Relaxed structures from a DFT study of the (10-15)[1-210] symmetric tilt grain boundary in hcp Os

They can include metastable forms and reference structures, such as a clean host or a free molecule. Learned potentials proposed many of the starting structures, and made any amorphous part.

One form of the boundary (Os60), relaxed in r2SCAN:
60
Lattice="2.738 0 0 1.369 12.6176 0 0 0 24.9179" pbc="T T T"
Os 1.369 1.983 0.051
Os 1.369 10.138 0.719
Os 2.738 4.167 0.901
Os 2.738 12.372 1.49
Os 1.369 6.411 1.78
Os 2.738 1.961 2.406
Os 2.738 8.664 2.473
Os 1.369 4.176 3.164
Os 1.369 10.942 3.23
Os 1.369 0.467 4.105
Os 2.738 6.449 4.144
Os 1.369 8.788 4.672
Os 2.738 2.595 4.975
Os 2.738 10.841 5.544
Os 1.369 4.792 5.684
Os 1.369 7.465 6.729
Os 1.369 1.008 6.81
Os 1.369 11.497 7.669
Os 2.738 5.458 7.751
Os 1.369 3.265 8.29
Os 2.738 9.15 8.328
Os 2.738 1.05 9.079
Os 1.369 6.99 9.377
Os 2.738 11.383 9.944
Os 2.738 4.68 10.143
Os 1.369 9.203 10.708
Os 1.369 2.499 10.888
Os 2.738 6.936 11.614
Os 2.738 0.252 11.653
Os 1.369 4.756 12.446
Os 2.738 10.635 12.51
Os 2.738 2.48 13.178
Os 1.369 8.45 13.36
Os 1.369 0.246 13.949
Os 2.738 6.206 14.239
Os 1.369 3.954 14.932
Os 1.369 10.657 14.865
Os 2.738 8.441 15.623
Os 2.738 1.676 15.689
Os 1.369 6.169 16.603
Os 2.738 12.15 16.564
Os 2.738 3.83 17.131
Os 1.369 10.023 17.434
Os 1.369 1.776 18.003
Os 2.738 7.825 18.143
Os 2.738 5.153 19.188
Os 2.738 11.609 19.269
Os 2.738 1.12 20.128
Os 1.369 7.16 20.21
Os 2.738 9.352 20.749
Os 1.369 3.468 20.787
Os 1.369 11.568 21.538
Os 2.738 5.628 21.836
Os 1.369 1.235 22.403
Os 1.369 7.938 22.602
Os 2.738 3.414 23.167
Os 2.738 10.119 23.347
Os 1.369 5.682 24.073
Os 1.369 12.366 24.112
Os 2.738 7.862 24.905

One form of the boundary (Os60), relaxed in r2SCAN:
60
Lattice="2.738 0 0 1.369 12.6176 0 0 0 24.9993" pbc="T T T"
Os 2.738 1.501 0.065
Os 2.738 9.712 0.739
Os 1.369 3.708 0.916
Os 1.369 11.901 1.595
Os 2.738 5.976 1.705
Os 1.369 1.481 2.41
Os 1.369 8.206 2.396
Os 2.738 3.76 3.149
Os 2.738 10.471 3.423
Os 1.369 5.983 4.063
Os 2.738 0.057 4.217
Os 2.738 8.188 4.561
Os 1.369 2.273 4.867
Os 2.738 4.449 5.724
Os 1.369 10.292 5.797
Os 2.738 1.383 6.913
Os 2.738 8.179 6.975
Os 1.369 5.868 7.52
Os 2.738 11.891 7.659
Os 2.738 3.723 8.354
Os 1.369 9.655 8.547
Os 1.369 1.488 9.172
Os 2.738 7.402 9.418
Os 1.369 11.874 9.959
Os 1.369 5.16 10.083
Os 2.738 9.636 10.823
Os 2.738 2.938 10.956
Os 1.369 7.39 11.642
Os 1.369 0.705 11.745
Os 2.738 5.185 12.409
Os 1.369 11.116 12.565
Os 1.369 2.905 13.239
Os 2.738 8.909 13.416
Os 2.738 0.717 14.094
Os 1.369 6.641 14.205
Os 2.738 4.412 14.896
Os 2.738 11.137 14.909
Os 1.369 8.858 15.649
Os 1.369 2.146 15.923
Os 2.738 6.634 16.563
Os 1.369 12.561 16.717
Os 1.369 4.43 17.06
Os 2.738 10.345 17.367
Os 1.369 8.168 18.224
Os 2.738 2.326 18.296
Os 1.369 11.235 19.412
Os 1.369 4.439 19.474
Os 2.738 6.75 20.02
Os 1.369 0.726 20.159
Os 1.369 8.895 20.853
Os 2.738 2.963 21.047
Os 2.738 11.13 21.672
Os 1.369 5.215 21.917
Os 2.738 0.744 22.459
Os 2.738 7.458 22.582
Os 1.369 2.982 23.322
Os 1.369 9.68 23.456
Os 2.738 5.228 24.141
Os 2.738 11.912 24.244
Os 1.369 7.432 24.908

One form of the boundary (Os62), relaxed in r2SCAN:
62
Lattice="2.738 0 0 1.369 12.6176 0 0 0 25.7633" pbc="T T T"
Os 2.738 4.74 0.601
Os 2.738 11.447 0.694
Os 1.369 7.007 1.353
Os 2.738 1.046 1.508
Os 2.738 9.222 2.192
Os 1.369 3.275 2.377
Os 1.369 11.482 2.995
Os 2.738 5.53 3.123
Os 1.369 1.026 3.784
Os 1.369 7.781 3.898
Os 2.738 3.3 4.686
Os 2.738 9.933 4.732
Os 1.369 5.408 5.342
Os 1.369 12.24 5.595
Os 1.369 1.732 6.378
Os 1.369 8.445 6.456
Os 2.738 6.405 7.292
Os 1.369 10.828 7.66
Os 1.369 4.089 7.877
Os 2.738 8.663 8.644
Os 2.738 1.964 8.656
Os 2.738 12.307 9.439
Os 1.369 6.365 9.505
Os 2.738 4.126 10.141
Os 1.369 10.114 10.367
Os 1.369 1.895 11.004
Os 2.738 7.864 11.167
Os 1.369 12.319 11.775
Os 1.369 5.616 11.991
Os 2.738 10.087 12.649
Os 2.738 3.386 12.732
Os 1.369 7.878 13.482
Os 1.369 1.17 13.576
Os 2.738 5.611 14.235
Os 1.369 11.572 14.389
Os 1.369 3.396 15.074
Os 2.738 9.343 15.258
Os 2.738 1.136 15.876
Os 1.369 7.087 16.005
Os 2.738 11.592 16.666
Os 2.738 4.836 16.78
Os 1.369 2.685 17.613
Os 1.369 9.318 17.567
Os 2.738 7.21 18.224
Os 2.738 0.378 18.476
Os 2.738 4.172 19.337
Os 2.738 10.885 19.26
Os 1.369 6.213 20.173
Os 2.738 1.789 20.541
Os 2.738 8.528 20.759
Os 1.369 3.955 21.526
Os 1.369 10.653 21.537
Os 1.369 0.31 22.321
Os 2.738 6.253 22.387
Os 1.369 8.492 23.022
Os 2.738 2.504 23.249
Os 2.738 10.723 23.886
Os 1.369 4.754 24.048
Os 2.738 0.299 24.657
Os 2.738 7.002 24.873
Os 1.369 2.531 25.531
Os 1.369 9.232 25.614

The cleaved cell (Os60), relaxed in r2SCAN:
60
Lattice="2.738 0 0 1.369 12.6176 0 0 0 37.9179" pbc="T T F"
Os 1.371 7.604 7.127
Os 1.371 0.947 7.258
Os 2.74 5.516 7.894
Os 1.371 11.471 8.011
Os 1.371 3.266 8.601
Os 2.74 9.203 8.676
Os 2.74 1.041 9.411
Os 1.371 6.939 9.571
Os 2.74 11.394 10.241
Os 2.74 4.711 10.372
Os 1.371 9.183 11.01
Os 1.371 2.511 11.156
Os 2.74 6.942 11.859
Os 2.74 0.255 11.953
Os 1.371 4.754 12.684
Os 2.74 10.63 12.792
Os 2.74 2.485 13.451
Os 1.371 8.442 13.636
Os 1.371 0.247 14.231
Os 2.74 6.213 14.495
Os 1.371 10.659 15.14
Os 1.371 3.957 15.188
Os 2.74 8.446 15.899
Os 2.74 1.679 15.967
Os 2.74 12.139 16.846
Os 1.371 6.162 16.854
Os 2.74 3.835 17.388
Os 1.371 10.016 17.705
Os 1.371 1.778 18.269
Os 2.74 7.816 18.407
Os 2.74 5.145 19.451
Os 2.74 11.606 19.544
Os 2.74 1.116 20.4
Os 1.371 7.156 20.474
Os 2.74 9.344 21.015
Os 1.371 3.461 21.059
Os 1.371 11.564 21.816
Os 2.74 5.631 22.095
Os 1.371 1.221 22.668
Os 1.371 7.94 22.869
Os 2.74 3.414 23.42
Os 2.74 10.122 23.625
Os 1.371 5.687 24.326
Os 1.371 12.358 24.4
Os 1.371 1.978 25.215
Os 2.74 7.876 25.168
Os 1.371 10.13 25.926
Os 2.74 4.17 26.058
Os 2.74 12.365 26.726
Os 1.371 6.428 26.931
Os 2.74 1.952 27.525
Os 2.74 8.65 27.677
Os 1.371 4.179 28.343
Os 1.371 10.908 28.48
Os 1.371 0.506 29.286
Os 2.74 6.452 29.259
Os 1.371 8.727 29.902
Os 2.74 2.749 30.01
Os 2.74 10.825 30.642
Os 1.371 4.835 30.791

The cleaved cell (Os60), relaxed in r2SCAN:
60
Lattice="2.738 0 0 1.369 12.6176 0 0 0 37.9179" pbc="T T F"
Os 2.74 9.868 6.75
Os 1.371 7.772 7.49
Os 1.371 1.01 7.678
Os 2.74 5.502 8.297
Os 1.371 11.486 8.289
Os 1.371 3.318 8.968
Os 2.74 9.168 9.18
Os 2.74 1.053 9.835
Os 1.371 6.967 9.988
Os 2.74 11.415 10.625
Os 2.74 4.72 10.762
Os 1.371 9.196 11.462
Os 1.371 2.526 11.557
Os 2.74 6.952 12.278
Os 2.74 0.262 12.364
Os 1.371 4.77 13.083
Os 2.74 10.671 13.225
Os 2.74 2.499 13.848
Os 1.371 8.455 14.058
Os 1.371 0.273 14.651
Os 2.74 6.229 14.912
Os 1.371 3.977 15.59
Os 1.371 10.673 15.557
Os 2.74 8.462 16.312
Os 2.74 1.697 16.379
Os 2.74 12.166 17.249
Os 1.371 6.184 17.265
Os 2.74 3.86 17.792
Os 1.371 10.035 18.12
Os 1.371 1.815 18.694
Os 2.74 7.84 18.823
Os 2.74 5.164 19.859
Os 2.74 11.611 19.963
Os 2.74 1.119 20.798
Os 1.371 7.169 20.887
Os 2.74 9.356 21.44
Os 1.371 3.467 21.459
Os 1.371 11.57 22.223
Os 2.74 5.637 22.499
Os 1.371 1.228 23.076
Os 1.371 7.948 23.284
Os 2.74 3.422 23.818
Os 2.74 10.125 24.058
Os 1.371 5.692 24.73
Os 1.371 12.367 24.807
Os 1.371 1.966 25.638
Os 2.74 7.892 25.584
Os 1.371 10.15 26.351
Os 2.74 4.185 26.456
Os 2.74 12.349 27.139
Os 1.371 6.432 27.316
Os 2.74 1.968 27.933
Os 2.74 8.683 28.098
Os 1.371 4.174 28.733
Os 1.371 10.945 28.94
Os 1.371 0.509 29.617
Os 2.74 6.5 29.658
Os 1.371 8.646 30.254
Os 2.74 2.772 30.427
Os 1.371 4.871 31.168
